Relaxed point defects in HfO2 (Pca21)

Each is one defect in a periodic cell, named by the atoms that it adds and removes. Nearby atoms may have rearranged, and its site needn't be the most stable one. Unless it was free, the lattice is the bulk crystal's, which may come from another functional.

One interstitial Cu atom (CuHf32O64, charge -3), loosely relaxed in r2SCAN:
97
Lattice="10.4936 0 0 5.2468 -10.0611 0 5.2468 0 -10.1195" pbc="T T T"
Hf 18.497 -6.325 -10.053
Hf 13.425 -6.181 -9.993
Hf 15.845 -3.965 -10.028
Cu 15.963 -6.652 -9.841
O 14.495 -9.828 -8.914
O 19.755 -9.845 -8.895
O 11.851 -5.233 -8.853
O 17.274 -5.018 -8.861
O 9.306 -4.867 -8.851
O 6.638 -0.207 -8.87
O 11.852 -0.097 -8.9
O 14.261 -4.471 -8.842
O 11.146 -7.929 -8.271
O 5.921 -2.814 -8.256
O 11.17 -2.815 -8.312
O 8.577 -2.136 -8.327
O 8.503 -7.195 -8.2
O 13.724 -2.019 -8.22
O 13.716 -7.125 -8.111
Hf 12.923 -8.903 -7.598
Hf 10.343 -6.192 -7.597
Hf 7.733 -3.803 -7.575
Hf 12.886 -3.812 -7.574
Hf 5.036 -1.149 -7.597
Hf 10.319 -1.096 -7.612
Hf 18.137 -8.901 -7.517
Hf 15.578 -6.348 -7.507
O 16.208 -8.253 -7.258
O 14.305 -9.906 -6.354
O 9.113 -4.812 -6.354
O 6.454 -0.191 -6.354
O 9.09 -9.854 -6.332
O 6.493 -5.257 -6.343
O 11.705 -5.208 -6.327
O 14.342 -4.852 -6.326
O 11.777 -0.352 -6.294
O 12.442 -7.915 -5.767
O 9.848 -7.155 -5.773
O 7.157 -2.874 -5.754
O 4.548 -2.164 -5.75
O 9.78 -2.182 -5.817
O 12.433 -2.891 -5.69
O 7.353 -7.992 -5.548
O 15.04 -7.101 -5.459
Hf 10.667 -8.885 -5.085
Hf 15.991 -8.852 -5.129
Hf 8.054 -6.177 -5.1
Hf 5.397 -3.901 -5.087
Hf 10.669 -3.831 -5.065
Hf 8.05 -1.185 -5.065
Hf 13.279 -6.2 -5.036
Hf 13.289 -1.165 -5.027
O 14.57 -9.886 -3.855
O 6.652 -0.22 -3.853
O 9.32 -9.882 -3.802
O 6.644 -5.23 -3.822
O 11.884 -5.211 -3.794
O 9.261 -4.813 -3.846
O 14.505 -4.817 -3.78
O 11.947 -0.16 -3.765
O 8.552 -7.15 -3.359
O 11.233 -7.888 -3.347
O 5.936 -2.896 -3.272
O 8.564 -2.173 -3.255
O 13.781 -7.17 -3.182
O 11.174 -2.866 -3.245
O 3.303 -2.211 -3.232
O 5.959 -7.906 -3.141
Hf 12.984 -8.92 -2.609
Hf 10.285 -6.221 -2.634
Hf 5.052 -1.24 -2.57
Hf 7.764 -8.774 -2.45
Hf 5.05 -6.213 -2.525
Hf 7.681 -3.879 -2.524
Hf 12.922 -3.894 -2.489
Hf 10.343 -1.161 -2.532
O 6.501 -0.328 -1.356
O 9.039 -10.037 -1.319
O 14.365 -9.908 -1.318
O 11.674 -5.365 -1.257
O 6.414 -5.198 -1.304
O 9.062 -4.888 -1.34
O 1.212 -0.198 -1.258
O 9.61 -7.561 -1.194
O 3.789 -4.875 -1.249
O 12.52 -8.08 -0.85
O 4.548 -7.216 -0.679
O 7.16 -2.884 -0.709
O 12.359 -2.892 -0.739
O 4.522 -2.232 -0.728
O 9.755 -2.195 -0.712
O 7.178 -7.902 -0.612
Hf 10.664 -9.058 -0.163
Hf 5.422 -8.9 -0.011
Hf 5.401 -3.913 -0.006
Hf 2.744 -1.225 -0.027
Hf 8.068 -1.192 -0.017

One interstitial Cu atom (CuHf32O64, charge -2, atomic moments summing to 0.8 μB), loosely relaxed in r2SCAN:
97
Lattice="10.4936 0 0 5.2468 -10.0611 0 5.2468 0 -10.1195" pbc="T T T"
Hf 15.966 -8.886 -10.086
Hf 18.536 -6.196 -10.102
Hf 13.269 -6.129 -10.055
Hf 10.627 -3.81 -10.1
Hf 15.926 -3.85 -10.117
Hf 8.024 -1.135 -10.064
Hf 13.319 -1.144 -10.118
Hf 10.776 -8.897 -10.039
O 19.786 -9.864 -8.861
O 11.959 -0.174 -8.865
O 14.653 -10.031 -8.834
O 11.852 -5.23 -8.823
O 17.135 -5.24 -8.844
O 9.262 -4.833 -8.837
O 14.509 -4.789 -8.843
O 6.546 -0.417 -8.757
O 16.417 -7.901 -8.278
O 8.544 -7.172 -8.269
O 5.918 -2.938 -8.255
O 11.217 -2.876 -8.298
O 8.585 -2.232 -8.284
O 13.812 -2.168 -8.28
O 11.122 -7.929 -8.194
O 13.78 -7.012 -8.051
Hf 12.932 -8.871 -7.663
Hf 18.227 -8.892 -7.597
Hf 10.312 -6.188 -7.567
Hf 15.561 -6.183 -7.559
Hf 7.679 -3.871 -7.566
Hf 12.956 -3.885 -7.574
Hf 5.065 -1.2 -7.565
Hf 10.354 -1.233 -7.549
O 14.326 -9.884 -6.359
O 11.738 -0.212 -6.365
O 9.094 -9.882 -6.333
O 6.465 -5.23 -6.278
O 11.714 -5.215 -6.302
O 9.088 -4.839 -6.308
O 14.352 -4.8 -6.27
O 6.462 -0.176 -6.299
O 7.191 -7.911 -5.805
O 9.803 -7.194 -5.778
O 15.065 -7.187 -5.759
O 7.175 -2.861 -5.757
O 12.411 -2.858 -5.785
O 12.432 -7.881 -5.715
O 4.562 -2.187 -5.732
O 9.797 -2.176 -5.736
Hf 15.889 -8.917 -5.159
Hf 10.7 -8.865 -5.058
Hf 8.052 -6.213 -5.056
Hf 8.031 -1.155 -5.068
Hf 13.317 -1.197 -5.075
Hf 13.346 -6.219 -5.016
Hf 5.431 -3.88 -4.994
Hf 10.683 -3.868 -5.024
O 11.881 -0.233 -3.866
O 9.286 -9.891 -3.828
O 14.531 -9.872 -3.829
O 11.955 -5.209 -3.783
O 9.312 -4.845 -3.783
O 6.666 -0.184 -3.786
O 6.731 -5.223 -3.742
O 14.604 -4.88 -3.735
O 5.93 -7.912 -3.467
O 8.649 -7.252 -3.344
O 3.336 -2.184 -3.259
O 11.228 -7.887 -3.23
O 13.87 -7.207 -3.179
O 11.21 -2.869 -3.228
O 5.967 -2.829 -3.232
O 8.574 -2.158 -3.242
Hf 7.635 -8.88 -2.696
Hf 12.968 -8.891 -2.522
Hf 10.33 -6.211 -2.51
Hf 12.984 -3.871 -2.497
Hf 7.708 -3.829 -2.488
Hf 5.076 -1.151 -2.523
Hf 10.32 -1.167 -2.542
Hf 5.211 -6.333 -2.388
O 14.345 -9.879 -1.291
O 9.107 -9.785 -1.307
O 6.901 -7.478 -1.304
O 11.727 -5.214 -1.262
O 9.102 -4.81 -1.266
O 1.22 -0.174 -1.336
O 6.477 -0.191 -1.265
O 6.417 -5.052 -1.235
O 3.834 -4.853 -1.229
O 12.426 -7.888 -0.708
O 9.842 -7.13 -0.713
O 1.913 -2.853 -0.705
O 7.167 -2.805 -0.686
O 9.807 -2.162 -0.712
O 4.521 -2.144 -0.744
O 4.525 -7.212 -0.606
Cu 8.085 -8.568 -0.043

One interstitial Cu atom (CuHf32O64, charge +2, atomic moments summing to 0.9 μB), loosely relaxed in r2SCAN:
97
Lattice="10.4936 0 0 5.2468 -10.0611 0 5.2468 0 -10.1195" pbc="T T T"
Hf 10.595 -8.895 -10.087
Hf 16.186 -8.872 -10.111
Hf 18.564 -6.169 -10.112
Hf 15.92 -3.873 -10.118
Hf 10.652 -3.839 -10.115
Hf 8.008 -1.291 -10.08
Hf 13.314 -1.215 -10.109
Cu 13.676 -8.618 -9.897
O 14.623 -9.888 -8.875
O 11.899 -5.192 -8.853
O 17.155 -5.219 -8.858
O 14.52 -4.872 -8.86
O 9.286 -4.843 -8.853
O 19.81 -9.903 -8.824
O 6.704 -0.18 -8.82
O 11.99 -0.167 -8.845
O 13.747 -7.304 -8.424
O 11.171 -7.904 -8.281
O 16.493 -7.878 -8.312
O 8.58 -7.218 -8.326
O 5.971 -2.856 -8.333
O 11.206 -2.838 -8.322
O 8.58 -2.197 -8.31
O 13.834 -2.205 -8.306
Hf 10.301 -6.218 -7.573
Hf 15.578 -6.218 -7.599
Hf 7.694 -3.881 -7.574
Hf 12.929 -3.85 -7.556
Hf 5.068 -1.211 -7.565
Hf 10.327 -1.196 -7.561
Hf 18.232 -8.888 -7.533
Hf 12.841 -8.902 -7.396
O 9.052 -9.908 -6.282
O 14.282 -9.925 -6.312
O 6.428 -5.249 -6.339
O 11.686 -5.237 -6.323
O 9.057 -4.869 -6.319
O 14.317 -4.872 -6.341
O 6.398 -0.195 -6.28
O 11.673 -0.195 -6.327
O 14.961 -7.266 -5.879
O 7.135 -7.906 -5.753
O 9.749 -7.235 -5.785
O 7.14 -2.881 -5.785
O 12.385 -2.878 -5.776
O 4.513 -2.21 -5.783
O 9.769 -2.205 -5.789
O 12.345 -7.891 -5.705
Hf 15.873 -8.904 -5.076
Hf 5.397 -3.884 -5.068
Hf 10.6 -8.902 -4.994
Hf 8.026 -6.221 -5.044
Hf 13.277 -6.194 -5.05
Hf 10.638 -3.884 -5.046
Hf 8.023 -1.221 -5.03
Hf 13.27 -1.219 -5.042
O 14.522 -9.891 -3.791
O 6.639 -5.225 -3.803
O 11.884 -5.247 -3.795
O 9.265 -4.867 -3.792
O 14.512 -4.86 -3.808
O 6.644 -0.209 -3.789
O 11.874 -0.22 -3.811
O 9.249 -9.899 -3.745
O 5.937 -7.892 -3.284
O 8.579 -7.23 -3.25
O 13.837 -7.218 -3.28
O 5.945 -2.855 -3.266
O 11.19 -7.923 -3.202
O 11.19 -2.874 -3.25
O 3.324 -2.193 -3.239
O 8.579 -2.181 -3.244
Hf 7.641 -8.914 -2.62
Hf 12.977 -8.917 -2.569
Hf 7.684 -3.853 -2.558
Hf 5.068 -6.212 -2.53
Hf 10.326 -6.229 -2.521
Hf 12.929 -3.886 -2.55
Hf 5.076 -1.211 -2.519
Hf 10.327 -1.183 -2.513
O 6.457 -5.191 -1.278
O 11.711 -5.24 -1.266
O 3.842 -4.829 -1.274
O 9.101 -4.797 -1.288
O 6.483 -0.218 -1.274
O 1.184 -0.143 -1.251
O 14.317 -9.88 -1.249
O 8.989 -9.824 -1.214
O 12.496 -7.873 -0.757
O 7.121 -7.771 -0.782
O 4.562 -7.193 -0.724
O 9.812 -7.196 -0.669
O 1.903 -2.89 -0.745
O 7.163 -2.871 -0.725
O 4.531 -2.154 -0.719
O 9.809 -2.175 -0.707
Hf 8.012 -6 -0.035

One interstitial Cu atom (CuHf64O128, charge +1), relaxed in r2SCAN:
193
Lattice="0 10.0611 10.1195 0 10.0611 -10.1195 -10.4936 10.0611 0" pbc="T T T"
O -1.214 10.232 -8.89
O -3.838 14.904 -8.849
O -6.462 15.297 -8.85
O -9.081 19.983 -8.843
O -1.925 12.924 -8.261
O -7.176 17.964 -8.293
Hf -0.177 8.831 -7.567
Hf -2.999 11.231 -7.584
Hf -5.443 13.951 -7.574
Hf -8.045 16.27 -7.579
Cu -0.512 11.585 -7.348
O -1.486 10.217 -6.353
O -4.043 14.916 -6.32
O -6.666 15.287 -6.321
O -9.283 19.912 -6.278
O -0.716 7.879 -5.774
O -3.366 12.248 -5.782
O -5.965 12.926 -5.78
O -8.582 17.265 -5.773
O -3.339 17.275 -5.778
O -5.956 17.951 -5.772
O -8.556 22.303 -5.764
O -0.679 12.941 -5.722
Hf -7.705 13.921 -5.051
Hf -2.453 13.92 -5.053
Hf -2.463 8.877 -5.03
Hf -5.112 11.252 -5.023
Hf -10.322 16.259 -5.047
Hf -5.077 16.268 -5.046
Hf -7.69 18.94 -5.046
Hf -10.245 21.305 -4.917
O -1.208 5.222 -3.788
O -3.83 9.886 -3.792
O -6.46 10.245 -3.78
O -1.192 10.239 -3.789
O -9.082 14.907 -3.788
O -3.83 14.903 -3.793
O -6.457 15.282 -3.789
O -1.218 15.289 -3.797
O -3.829 19.941 -3.793
O -9.044 19.954 -3.753
O -6.442 20.309 -3.782
O -9.079 24.972 -3.79
O -7.159 12.913 -3.26
O -1.911 12.912 -3.255
O -1.921 17.949 -3.251
O -1.918 7.888 -3.244
O -4.547 12.24 -3.233
O -9.787 17.275 -3.245
O -4.54 17.265 -3.248
O -7.162 17.946 -3.243
O -9.757 22.314 -3.193
O -7.156 22.986 -3.247
Hf -0.177 3.858 -2.519
Hf -2.798 6.204 -2.517
Hf -5.425 8.884 -2.509
Hf -0.172 8.884 -2.502
Hf -8.039 11.237 -2.535
Hf -2.801 11.243 -2.513
Hf -5.425 13.927 -2.517
Hf -0.186 13.945 -2.516
Hf -8.043 16.265 -2.523
Hf -2.804 16.269 -2.522
Hf -5.413 18.939 -2.524
Hf -8.008 21.314 -2.483
O -1.419 5.217 -1.261
O -4.046 9.881 -1.259
O -6.67 10.252 -1.254
O -1.423 10.254 -1.263
O -9.293 14.91 -1.255
O -4.047 14.91 -1.262
O -6.675 15.278 -1.257
O -1.419 15.282 -1.267
O -4.036 19.936 -1.27
O -6.654 20.307 -1.255
O -9.29 24.97 -1.261
O -9.287 19.945 -1.249
O -8.579 12.241 -0.751
O -0.721 2.854 -0.715
O -3.335 7.211 -0.713
O -5.959 7.893 -0.706
O -0.717 7.9 -0.716
O -3.337 12.241 -0.716
O -5.964 12.925 -0.714
O -0.711 12.927 -0.718
O -8.587 17.281 -0.725
O -3.337 17.269 -0.716
O -0.714 17.949 -0.725
O -5.963 17.953 -0.711
O -8.568 22.295 -0.687
O -3.339 22.29 -0.699
O -5.967 22.976 -0.728
O -8.578 27.33 -0.708
Hf -10.305 11.222 -0.066
Hf -2.459 3.852 0.005
Hf -5.074 6.207 0.003
Hf -7.7 8.889 0.018
Hf -2.464 8.901 0.012
Hf -5.08 11.245 0.011
Hf -7.701 13.914 0.013
Hf -2.456 13.921 0.011
Hf -10.316 16.295 -0.012
Hf -5.082 16.271 0.008
Hf -2.45 18.946 -0.003
Hf -7.712 18.961 0.01
Hf -10.33 21.307 0.013
Hf -5.105 21.286 -0.024
Hf -7.704 23.988 0.016
Hf -10.325 26.327 0.001
O -1.226 5.26 1.25
O -3.841 9.881 1.269
O -6.456 10.257 1.278
O -1.217 10.259 1.265
O -3.836 14.909 1.268
O -9.076 14.955 1.268
O -6.46 15.285 1.27
O -1.212 15.286 1.264
O -9.092 19.94 1.274
O -3.885 19.91 1.255
O -6.478 20.326 1.269
O -9.085 24.975 1.268
O -9.689 12.385 1.704
O -4.554 7.21 1.813
O -1.932 7.904 1.821
O -4.54 12.244 1.813
O -7.147 12.92 1.816
O -1.923 12.926 1.814
O -9.8 17.273 1.82
O -4.556 17.262 1.822
O -1.923 17.943 1.805
O -7.181 17.962 1.808
O -9.799 22.302 1.819
O -4.597 22.314 1.786
O -7.182 23.004 1.827
O -9.784 27.328 1.804
Hf -0.15 4.048 2.52
Hf -2.823 6.232 2.536
Hf -5.42 8.895 2.544
Hf -0.181 8.9 2.538
Hf -2.803 11.244 2.539
Hf -5.415 13.925 2.539
Hf -0.179 13.926 2.538
Hf -8.029 16.294 2.547
Hf -2.806 16.264 2.537
Hf -5.455 18.938 2.535
Hf -8.055 21.308 2.541
Hf -8.005 11.238 2.553
O -1.411 5.241 3.787
O -4.045 9.882 3.799
O -6.66 10.253 3.805
O -1.424 10.258 3.794
O -9.281 14.94 3.805
O -4.042 14.916 3.802
O -6.664 15.287 3.801
O -1.422 15.287 3.798
O -9.302 19.947 3.798
O -4.103 19.955 3.802
O -6.691 20.313 3.806
O -9.29 24.97 3.797
O -3.332 12.242 4.348
O -5.948 12.927 4.348
O -0.712 12.928 4.346
O -8.583 17.282 4.347
O -3.342 17.284 4.34
O -5.972 17.945 4.339
O -0.71 7.901 4.353
O -8.586 22.304 4.351
Hf -2.457 8.899 5.063
Hf -5.073 11.243 5.074
Hf -7.683 13.931 5.078
Hf -2.453 13.924 5.069
Hf -10.322 16.299 5.093
Hf -5.077 16.274 5.07
Hf -7.71 18.958 5.073
Hf -10.331 21.305 5.067
O -1.215 10.254 6.32
O -3.833 14.913 6.33
O -6.452 15.286 6.331
O -9.087 19.938 6.325
O -4.54 12.24 6.882
O -1.921 12.924 6.876
O -9.788 17.267 6.883
O -4.541 17.274 6.876
O -7.167 17.95 6.879
O -9.794 22.295 6.881
Hf -0.185 8.889 7.583
Hf -2.798 11.241 7.594
Hf -5.417 13.926 7.598
Hf -8.038 16.27 7.607
O -1.408 10.252 8.84
O -9.283 19.923 8.847
O -4.037 14.902 8.862
O -6.659 15.284 8.861

One interstitial Ag atom (AgHf32O64, charge +1), loosely relaxed in r2SCAN:
97
Lattice="10.4936 0 0 5.2468 -10.0611 0 5.2468 0 -10.1195" pbc="T T T"
Hf 10.602 -8.893 -10.113
Hf 15.926 -3.862 -10.116
Hf 8.07 -1.278 -10.076
Ag 13.523 -8.568 -9.698
O 9.54 -0.081 -8.98
O 11.886 -5.208 -8.871
O 17.137 -5.236 -8.857
O 9.272 -4.857 -8.865
O 14.509 -4.851 -8.883
O 12.046 -0.161 -8.861
O 19.835 -9.897 -8.849
O 6.715 -0.226 -8.761
O 11.163 -7.888 -8.304
O 16.43 -7.912 -8.318
O 8.562 -7.208 -8.321
O 5.957 -2.878 -8.32
O 11.222 -2.868 -8.335
O 8.593 -2.26 -8.31
O 13.843 -2.198 -8.304
O 13.733 -7.125 -8.047
Hf 18.221 -8.885 -7.562
Hf 10.294 -6.195 -7.59
Hf 15.56 -6.227 -7.584
Hf 7.679 -3.896 -7.581
Hf 12.949 -3.868 -7.58
Hf 5.084 -1.2 -7.576
Hf 10.356 -1.25 -7.545
Hf 12.774 -8.834 -7.281
O 14.271 -9.911 -6.363
O 9.043 -9.902 -6.319
O 6.441 -5.243 -6.32
O 11.702 -5.24 -6.332
O 9.07 -4.858 -6.327
O 14.341 -4.824 -6.323
O 11.681 -0.203 -6.333
O 6.359 -0.159 -6.235
O 7.146 -7.903 -5.781
O 9.758 -7.223 -5.807
O 15.012 -7.217 -5.761
O 7.141 -2.862 -5.792
O 12.376 -2.873 -5.806
O 4.522 -2.194 -5.781
O 9.763 -2.2 -5.749
O 12.333 -7.878 -5.59
Hf 15.89 -8.904 -5.088
Hf 8.022 -6.216 -5.059
Hf 5.406 -3.872 -5.061
Hf 13.271 -1.214 -5.072
Hf 10.558 -8.878 -4.96
Hf 13.314 -6.166 -5.038
Hf 10.651 -3.888 -5.046
Hf 8.02 -1.207 -5.032
O 9.227 -9.914 -3.802
O 14.517 -9.884 -3.816
O 6.657 -5.237 -3.793
O 11.897 -5.238 -3.794
O 9.267 -4.862 -3.801
O 14.538 -4.871 -3.792
O 6.636 -0.202 -3.779
O 11.877 -0.23 -3.805
O 5.931 -7.912 -3.33
O 8.601 -7.251 -3.3
O 5.959 -2.858 -3.277
O 3.328 -2.215 -3.282
O 11.16 -7.937 -3.153
O 13.824 -7.206 -3.24
O 11.193 -2.877 -3.247
O 8.581 -2.158 -3.238
Hf 7.653 -8.915 -2.605
Hf 12.967 -8.909 -2.562
Hf 7.675 -3.831 -2.566
Hf 5.089 -6.251 -2.513
Hf 10.317 -6.22 -2.514
Hf 12.947 -3.881 -2.533
Hf 5.059 -1.186 -2.539
Hf 10.339 -1.177 -2.526
O 9.081 -9.913 -1.331
O 14.342 -9.871 -1.273
O 11.698 -5.235 -1.266
O 6.437 -5.141 -1.289
O 3.826 -4.861 -1.273
O 9.085 -4.79 -1.305
O 6.51 -0.255 -1.276
O 1.216 -0.14 -1.237
O 7.001 -7.651 -0.975
O 4.529 -2.219 -0.782
O 12.465 -7.902 -0.743
O 4.514 -7.206 -0.71
O 9.798 -7.16 -0.672
O 1.922 -2.89 -0.732
O 7.184 -2.877 -0.709
O 9.829 -2.167 -0.719
Hf 7.991 -5.982 -0.071
Hf 10.866 -8.935 -0.019
Hf 13.282 -6.192 -0.005
Hf 5.391 -3.846 -0.005
Hf 8.081 -1.208 -0.001

One interstitial Ag atom (AgHf32O64, charge +3), loosely relaxed in r2SCAN:
97
Lattice="10.4936 0 0 5.2468 -10.0611 0 5.2468 0 -10.1195" pbc="T T T"
Hf 10.551 -8.904 -10.082
Hf 16.281 -8.815 -10.1
Hf 13.317 -1.224 -10.106
Hf 7.999 -1.383 -10.046
Ag 13.646 -8.721 -9.843
O 14.837 -10.009 -8.994
O 11.909 -5.187 -8.858
O 17.161 -5.216 -8.861
O 14.53 -4.876 -8.855
O 9.294 -4.832 -8.857
O 19.852 -9.917 -8.803
O 6.749 -0.187 -8.783
O 12.088 -0.116 -8.843
O 13.724 -7.298 -8.373
O 5.995 -2.844 -8.36
O 11.162 -7.892 -8.278
O 16.501 -7.862 -8.292
O 8.589 -7.213 -8.345
O 11.229 -2.828 -8.349
O 8.6 -2.22 -8.295
O 13.853 -2.219 -8.312
Hf 10.292 -6.203 -7.574
Hf 15.601 -6.202 -7.586
Hf 7.695 -3.892 -7.568
Hf 12.933 -3.849 -7.556
Hf 5.073 -1.23 -7.551
Hf 18.26 -8.872 -7.506
Hf 10.352 -1.234 -7.523
Hf 12.737 -8.852 -7.277
O 14.252 -9.925 -6.373
O 9.032 -9.917 -6.254
O 6.434 -5.247 -6.336
O 11.692 -5.242 -6.325
O 9.06 -4.866 -6.316
O 14.327 -4.862 -6.341
O 11.662 -0.185 -6.33
O 6.348 -0.171 -6.24
O 14.927 -7.271 -5.895
O 9.725 -7.247 -5.804
O 7.122 -2.865 -5.802
O 12.363 -2.874 -5.795
O 4.499 -2.221 -5.787
O 9.758 -2.203 -5.773
O 7.115 -7.899 -5.736
O 12.298 -7.873 -5.614
Hf 15.855 -8.902 -5.096
Hf 5.396 -3.882 -5.069
Hf 8.025 -6.219 -5.037
Hf 13.284 -6.169 -5.038
Hf 10.631 -3.89 -5.041
Hf 8.007 -1.216 -5.032
Hf 13.259 -1.236 -5.039
Hf 10.544 -8.895 -4.937
O 14.503 -9.882 -3.814
O 6.63 -5.226 -3.807
O 11.873 -5.246 -3.8
O 9.253 -4.868 -3.792
O 14.502 -4.854 -3.816
O 6.628 -0.218 -3.779
O 11.847 -0.233 -3.826
O 9.222 -9.916 -3.721
O 5.92 -7.892 -3.293
O 8.583 -7.246 -3.26
O 13.834 -7.208 -3.281
O 5.943 -2.863 -3.273
O 11.189 -2.873 -3.255
O 3.325 -2.207 -3.251
O 8.57 -2.171 -3.253
O 11.168 -7.937 -3.154
Hf 7.601 -8.926 -2.668
Hf 12.976 -8.917 -2.585
Hf 12.928 -3.892 -2.562
Hf 7.689 -3.849 -2.575
Hf 5.065 -6.206 -2.543
Hf 10.333 -6.222 -2.516
Hf 5.084 -1.234 -2.513
Hf 10.315 -1.183 -2.517
O 8.893 -9.888 -1.271
O 6.481 -5.196 -1.288
O 11.726 -5.237 -1.273
O 3.862 -4.825 -1.285
O 9.113 -4.768 -1.294
O 6.463 -0.206 -1.264
O 1.137 -0.1 -1.253
O 14.293 -9.88 -1.25
O 12.56 -7.849 -0.774
O 7.115 -7.715 -0.788
O 12.391 -2.911 -0.763
O 4.596 -7.184 -0.729
O 9.86 -7.142 -0.662
O 7.16 -2.865 -0.745
O 4.516 -2.179 -0.732
O 9.818 -2.17 -0.712
Hf 13.333 -6.139 0.001
Hf 8.035 -5.95 -0.042
Hf 10.673 -3.875 -0.009
Hf 5.422 -3.844 -0.009

One interstitial Ag atom (AgHf32O64, charge -1), loosely relaxed in r2SCAN:
97
Lattice="10.4936 0 0 5.2468 -10.0611 0 5.2468 0 -10.1195" pbc="T T T"
Hf 10.699 -8.874 -10.1
Hf 16.11 -8.888 -10.11
Hf 8.083 -1.206 -10.057
Ag 13.757 -8.286 -9.386
O 9.654 -0.21 -9.068
O 19.884 -9.888 -8.856
O 11.908 -5.236 -8.936
O 17.174 -5.202 -8.93
O 14.496 -4.942 -8.908
O 9.3 -4.824 -8.895
O 12.116 -0.126 -8.858
O 6.738 -0.199 -8.775
O 11.247 -2.87 -8.377
O 11.165 -7.876 -8.261
O 8.594 -7.172 -8.318
O 5.949 -2.876 -8.332
O 8.585 -2.244 -8.28
O 13.865 -2.211 -8.316
O 16.493 -7.891 -8.247
Hf 18.27 -8.861 -7.569
Hf 10.325 -6.145 -7.617
Hf 7.672 -3.904 -7.621
Hf 12.967 -3.909 -7.611
Hf 10.392 -1.256 -7.56
Hf 5.114 -1.184 -7.583
Hf 15.413 -6.302 -7.524
Hf 12.737 -8.715 -7.176
O 13.451 -6.778 -7.098
O 14.302 -9.857 -6.388
O 6.442 -5.252 -6.391
O 11.655 -5.136 -6.357
O 9.064 -4.844 -6.369
O 9.074 -9.885 -6.317
O 14.403 -4.669 -6.305
O 11.716 -0.198 -6.341
O 6.372 -0.153 -6.226
O 7.228 -7.935 -5.753
O 9.833 -7.192 -5.807
O 7.159 -2.853 -5.8
O 12.382 -2.826 -5.842
O 9.766 -2.167 -5.75
O 4.563 -2.138 -5.763
O 15.214 -7.127 -5.54
O 12.386 -8.008 -5.278
Hf 15.945 -8.913 -5.062
Hf 8.032 -6.2 -5.11
Hf 13.346 -6.194 -5.093
Hf 5.423 -3.866 -5.092
Hf 10.659 -3.845 -5.058
Hf 8.027 -1.167 -5.063
Hf 13.295 -1.205 -5.084
Hf 10.552 -8.871 -4.917
O 6.672 -5.227 -3.851
O 9.259 -4.828 -3.858
O 9.237 -9.917 -3.774
O 14.525 -9.87 -3.825
O 11.914 -5.223 -3.846
O 14.547 -4.858 -3.807
O 6.633 -0.239 -3.758
O 11.899 -0.226 -3.798
O 5.949 -7.945 -3.274
O 8.613 -7.228 -3.349
O 5.962 -2.853 -3.273
O 11.208 -2.864 -3.251
O 3.337 -2.207 -3.294
O 8.597 -2.136 -3.26
O 13.821 -7.175 -3.162
O 11.129 -7.975 -3.078
Hf 7.699 -8.889 -2.569
Hf 12.961 -8.898 -2.57
Hf 5.088 -6.259 -2.559
Hf 10.348 -6.191 -2.58
Hf 7.689 -3.808 -2.618
Hf 12.972 -3.878 -2.549
Hf 5.07 -1.181 -2.517
Hf 10.353 -1.159 -2.521
O 6.447 -5.133 -1.368
O 9.151 -4.725 -1.374
O 9.066 -9.873 -1.294
O 14.362 -9.856 -1.281
O 11.741 -5.221 -1.319
O 3.854 -4.856 -1.292
O 6.507 -0.239 -1.258
O 1.237 -0.152 -1.235
O 7.081 -7.707 -0.969
O 9.852 -7.121 -0.831
O 4.53 -2.233 -0.809
O 12.507 -7.9 -0.718
O 4.588 -7.182 -0.686
O 1.944 -2.874 -0.731
O 7.212 -2.869 -0.738
O 9.851 -2.152 -0.72
Hf 8.02 -5.979 -0.216
Hf 5.418 -3.844 -0.051
Hf 13.313 -6.183 -0.025
Hf 10.714 -3.878 -0.018
Hf 8.103 -1.191 -0.004
